Relaxed structures: R-3m RbSmSe2(10-14) on Fd-3m Si(110)

3 cells of RbSmSe2(10-14) on 6 of Si(110), with [20-2-1] along [1-1-1]; the film is strained by +3.4% and +0.8% in the plane and −0.5% along its normal. The learned potential PET-MAD placed the film on the substrate, for up to three pairs of terminations. DFT then relaxed up to 6 Å on each side of the interface, with the rest of the substrate held and the rest of the film rigid, and the same atoms of each slab alone.

The interface (12 H, 18 Rb, 36 Se, 144 Si and 18 Sm atoms), relaxed in r2SCAN+rVV10:
228
Lattice="7.6806 5.431 0 -7.6806 10.862 0 0 0 53.76" pbc="T T F"
H 0.008 2.223 6.519
H -1.909 4.58 6.519
H 1.932 4.58 6.519
H 5.772 4.58 6.519
H -3.832 7.654 6.519
H 0.008 7.654 6.519
H 3.848 7.654 6.519
H -5.749 10.012 6.519
H -1.909 10.011 6.519
H 1.932 10.011 6.519
H -3.832 13.085 6.519
H 0.008 13.085 6.519
Si 0.008 1.355 7.735
Si -1.913 5.451 7.734
Si 1.927 5.451 7.734
Si 5.768 5.451 7.734
Si -3.832 6.786 7.735
Si 0.008 6.786 7.735
Si 3.849 6.786 7.735
Si -5.753 10.882 7.734
Si -1.913 10.882 7.734
Si 1.928 10.882 7.734
Si -3.832 12.217 7.735
Si 0.008 12.217 7.735
Si 0.006 2.723 9.635
Si 3.846 2.723 9.635
Si -1.913 4.077 9.633
Si 1.927 4.077 9.633
Si 5.767 4.077 9.633
Si -3.834 8.154 9.635
Si 0.006 8.154 9.635
Si 3.846 8.154 9.635
Si -5.754 9.508 9.633
Si -1.914 9.508 9.633
Si 1.927 9.508 9.633
Si 0.006 13.585 9.635
Si 0.004 1.359 11.547
Si -1.918 5.435 11.549
Si 1.922 5.435 11.549
Si 5.763 5.435 11.549
Si -3.836 6.79 11.547
Si 0.004 6.79 11.547
Si 3.844 6.79 11.547
Si -5.758 10.866 11.549
Si -1.918 10.866 11.549
Si 1.922 10.866 11.549
Si -3.836 12.221 11.547
Si 0.004 12.221 11.547
Si 0 2.716 13.462
Si 3.84 2.716 13.462
Si -1.92 4.073 13.462
Si 1.92 4.073 13.462
Si 5.76 4.073 13.462
Si -3.84 8.147 13.462
Si 0 8.146 13.462
Si 3.84 8.146 13.462
Si -5.76 9.504 13.462
Si -1.92 9.504 13.462
Si 1.92 9.504 13.462
Si 0 13.578 13.462
Si 0 1.358 15.382
Si -1.92 5.431 15.382
Si 1.92 5.431 15.382
Si 5.76 5.431 15.382
Si -3.84 6.789 15.382
Si 0 6.789 15.382
Si 3.84 6.789 15.382
Si -5.76 10.862 15.382
Si -1.92 10.862 15.382
Si 1.92 10.862 15.382
Si -3.84 12.22 15.382
Si 0 12.22 15.382
Si 0 2.716 17.302
Si 3.84 2.715 17.302
Si -1.92 4.073 17.302
Si 1.92 4.073 17.302
Si 5.76 4.073 17.302
Si -3.84 8.147 17.302
Si 0 8.146 17.302
Si 3.84 8.146 17.302
Si -5.76 9.504 17.302
Si -1.92 9.504 17.302
Si 1.92 9.504 17.302
Si 0 13.578 17.302
Si 0 1.358 19.222
Si -1.92 5.431 19.222
Si 1.92 5.431 19.222
Si 5.76 5.431 19.222
Si -3.84 6.789 19.222
Si 0 6.789 19.222
Si 3.84 6.789 19.222
Si -5.76 10.862 19.222
Si -1.92 10.862 19.222
Si 1.92 10.862 19.222
Si -3.84 12.22 19.222
Si 0 12.22 19.222
Si 0 2.716 21.143
Si 3.84 2.715 21.143
Si -1.92 4.073 21.143
Si 1.92 4.073 21.143
Si 5.76 4.073 21.143
Si -3.84 8.147 21.143
Si 0 8.146 21.143
Si 3.84 8.146 21.143
Si -5.76 9.504 21.143
Si -1.92 9.504 21.143
Si 1.92 9.504 21.143
Si 0 13.578 21.143
Si 0 1.358 23.063
Si -1.92 5.431 23.063
Si 1.92 5.431 23.063
Si 5.76 5.431 23.063
Si -3.84 6.789 23.063
Si 0 6.789 23.063
Si 3.84 6.789 23.063
Si -5.76 10.862 23.063
Si -1.92 10.862 23.063
Si 1.92 10.862 23.063
Si -3.84 12.22 23.063
Si 0 12.22 23.063
Si -1.918 4.034 24.922
Si 0.02 2.712 24.975
Si 1.946 4.067 24.996
Si 5.762 4.097 24.995
Si -3.867 8.146 25.006
Si 3.844 8.127 24.973
Si -0.012 8.173 24.955
Si -5.77 9.525 25.002
Si -1.948 9.518 25.038
Si 1.928 9.485 24.96
Si -3.814 13.574 25.009
Si -0.011 13.581 25.008
Si -1.905 5.359 26.815
Si -0.018 6.73 26.77
Si 0.007 1.43 26.934
Si 1.936 5.476 26.889
Si 5.781 5.494 26.885
Si -3.811 6.697 26.876
Si 3.838 6.85 26.946
Si 1.919 10.822 26.925
Si -5.765 10.926 26.893
Si -0.02 12.115 26.928
Si -1.979 10.836 27.049
Si -3.856 12.267 26.994
Si 0.003 13.997 28.238
Si 1.974 8.947 28.296
Si 3.823 2.907 28.831
Si 1.775 4.118 28.801
Si 5.783 4.223 28.849
Si -3.913 8.1 28.759
Si -5.721 9.622 28.84
Si -0.114 2.7 28.895
Si -1.864 4.311 28.868
Si 0.01 7.783 28.85
Si 4.039 8.152 28.909
Si -1.808 9.256 28.859
Se 1.586 5.318 30.91
Se -4.255 7.047 30.913
Se -3.868 12.876 31.049
Sm -1.335 6.218 31.133
Se -1.424 9.696 31.172
Rb -0.232 12.864 31.384
Sm -4.34 10.047 31.454
Rb 4.882 5.761 31.59
Rb 2.321 9.225 31.63
Sm 0.857 2.588 31.655
Se -1.884 3.464 32.002
Se -7.134 10.625 31.982
Se -1.475 6.528 34.306
Se -4.046 10.02 34.403
Se 1.125 2.825 34.584
Rb 2.059 6.205 34.625
Rb -0.565 9.859 34.615
Rb -3.049 13.485 34.572
Sm -1.755 3.566 34.755
Sm -4.313 7.12 34.825
Sm -6.942 10.731 34.759
Se 2.954 9.654 34.922
Se 0.47 13.152 34.893
Se 5.508 5.992 34.965
Se -1.78 3.469 37.648
Se -4.34 7.089 37.648
Se -6.901 10.71 37.648
Rb 1.685 3.28 37.848
Sm 5.522 6.001 37.847
Rb -0.875 6.9 37.848
Sm 2.962 9.622 37.847
Rb -3.435 10.521 37.848
Sm 0.402 13.243 37.847
Se 2.59 6.718 38.048
Se 0.03 10.338 38.048
Se -2.531 13.959 38.048
Se 5.558 5.942 40.78
Se 2.998 9.562 40.78
Se 0.437 13.183 40.78
Rb -1.218 3.943 40.981
Sm 2.62 6.664 40.98
Rb -3.778 7.563 40.981
Sm 0.06 10.285 40.98
Rb -6.338 11.184 40.981
Sm -2.501 13.906 40.98
Se 2.247 3.76 41.18
Se -0.313 7.381 41.18
Se -2.873 11.001 41.18
Se 2.632 6.707 43.856
Se 0.072 10.327 43.856
Se -2.488 13.948 43.856
Sm 2.35 3.799 44.063
Rb 6.133 6.459 44.082
Sm -0.21 7.419 44.063
Rb 3.573 10.08 44.082
Sm -2.771 11.04 44.063
Rb 1.012 13.701 44.082
Se -0.547 4.466 44.155
Se -3.107 8.086 44.155
Se -5.668 11.707 44.155
Se 2.272 3.74 46.917
Sm -0.635 4.406 46.887
Se -0.288 7.361 46.917
Sm -3.195 8.026 46.887
Se -2.848 10.981 46.917
Sm -5.755 11.647 46.887
Se -0.793 1.575 47.337
Se -3.353 5.196 47.337
Rb 3.269 7.16 47.308
Se -5.913 8.816 47.337
Rb 0.709 10.781 47.308
Rb -1.851 14.402 47.308

The strained slab of R-3m RbSmSe2(10-14) alone (18 Rb, 36 Se and 18 Sm atoms), relaxed in r2SCAN+rVV10:
72
Lattice="7.6806 5.431 0 -7.6806 10.862 0 0 0 30.24" pbc="T T F"
Rb 5.046 5.64 7.126
Se 1.478 5.831 7.14
Rb 2.484 9.261 7.127
Se -1.082 9.452 7.141
Rb -0.075 12.879 7.128
Se -3.642 13.073 7.141
Se -1.67 3.605 7.503
Se -4.23 7.225 7.503
Se -6.79 10.846 7.503
Sm 1.267 2.966 7.554
Sm -1.293 6.587 7.554
Sm -3.853 10.207 7.554
Se 1.176 2.902 10.337
Se -1.384 6.523 10.337
Se -3.945 10.143 10.338
Sm -1.759 3.544 10.413
Rb 2.146 6.306 10.431
Sm -4.319 7.164 10.413
Rb -0.415 9.927 10.432
Sm -6.879 10.785 10.413
Rb -2.976 13.548 10.432
Se 5.61 6.043 10.604
Se 3.05 9.663 10.604
Se 0.49 13.284 10.604
Se -1.664 3.57 13.355
Se -4.224 7.191 13.355
Se -6.784 10.811 13.355
Rb 1.802 3.381 13.556
Sm 5.639 6.103 13.555
Rb -0.758 7.002 13.556
Sm 3.079 9.723 13.555
Rb -3.319 10.623 13.556
Sm 0.519 13.344 13.555
Se 2.706 6.819 13.755
Se 0.146 10.44 13.755
Se -2.414 14.061 13.755
Se 5.675 6.043 16.488
Se 3.114 9.664 16.488
Se 0.554 13.285 16.488
Rb -1.101 4.044 16.688
Sm 2.736 6.766 16.687
Rb -3.661 7.665 16.688
Sm 0.176 10.386 16.687
Rb -6.221 11.286 16.688
Sm -2.384 14.007 16.687
Se 2.364 3.861 16.888
Se -0.196 7.482 16.888
Se -2.756 11.103 16.888
Se 2.749 6.808 19.563
Se 0.188 10.429 19.563
Se -2.372 14.05 19.563
Sm 2.467 3.9 19.77
Rb 6.249 6.561 19.789
Sm -0.094 7.521 19.77
Rb 3.689 10.182 19.789
Sm -2.654 11.142 19.77
Rb 1.129 13.802 19.789
Se -0.431 4.567 19.862
Se -2.991 8.188 19.862
Se -5.551 11.809 19.862
Se 2.389 3.842 22.625
Sm -0.518 4.507 22.594
Se -0.171 7.462 22.625
Sm -3.078 8.128 22.594
Se -2.732 11.083 22.625
Sm -5.638 11.749 22.594
Se -0.676 1.677 23.044
Se -3.236 5.297 23.044
Rb 3.386 7.262 23.015
Se -5.796 8.918 23.044
Rb 0.826 10.883 23.015
Rb -1.735 14.503 23.015
